Relaxed crystal structures

Ga2BiTe (P4/mmm), relaxed in r2SCAN+rVV10:
{"group": "P4/mmm", "cell": {"a": 4.157, "c": 5.847}, "sites": [["Ga", "1a", 0, 0, 0], ["Ga", "1d", 0.5, 0.5, 0.5], ["Bi", "1b", 0, 0, 0.5], ["Te", "1c", 0.5, 0.5, 0]]}

Ga2AsSe (P4/mmm), relaxed in r2SCAN+rVV10:
{"group": "P4/mmm", "cell": {"a": 3.798, "c": 5.333}, "sites": [["Ga", "1a", 0, 0, 0], ["Ga", "1d", 0.5, 0.5, 0.5], ["As", "1b", 0, 0, 0.5], ["Se", "1c", 0.5, 0.5, 0]]}

In2BiTe (P4/mmm), relaxed in r2SCAN+rVV10:
{"group": "P4/mmm", "cell": {"a": 4.387, "c": 6.192}, "sites": [["In", "1a", 0, 0, 0], ["In", "1d", 0.5, 0.5, 0.5], ["Bi", "1b", 0, 0, 0.5], ["Te", "1c", 0.5, 0.5, 0]]}

In2AsTe (P4/mmm), relaxed in r2SCAN+rVV10:
{"group": "P4/mmm", "cell": {"a": 4.195, "c": 5.912}, "sites": [["In", "1a", 0, 0, 0], ["In", "1d", 0.5, 0.5, 0.5], ["As", "1b", 0, 0, 0.5], ["Te", "1c", 0.5, 0.5, 0]]}

Ga2BiTe (P4/mmm), relaxed in PBEsol:
{"group": "P4/mmm", "cell": {"a": 4.142, "c": 5.832}, "sites": [["Ga", "1a", 0, 0, 0], ["Ga", "1d", 0.5, 0.5, 0.5], ["Bi", "1b", 0, 0, 0.5], ["Te", "1c", 0.5, 0.5, 0]]}
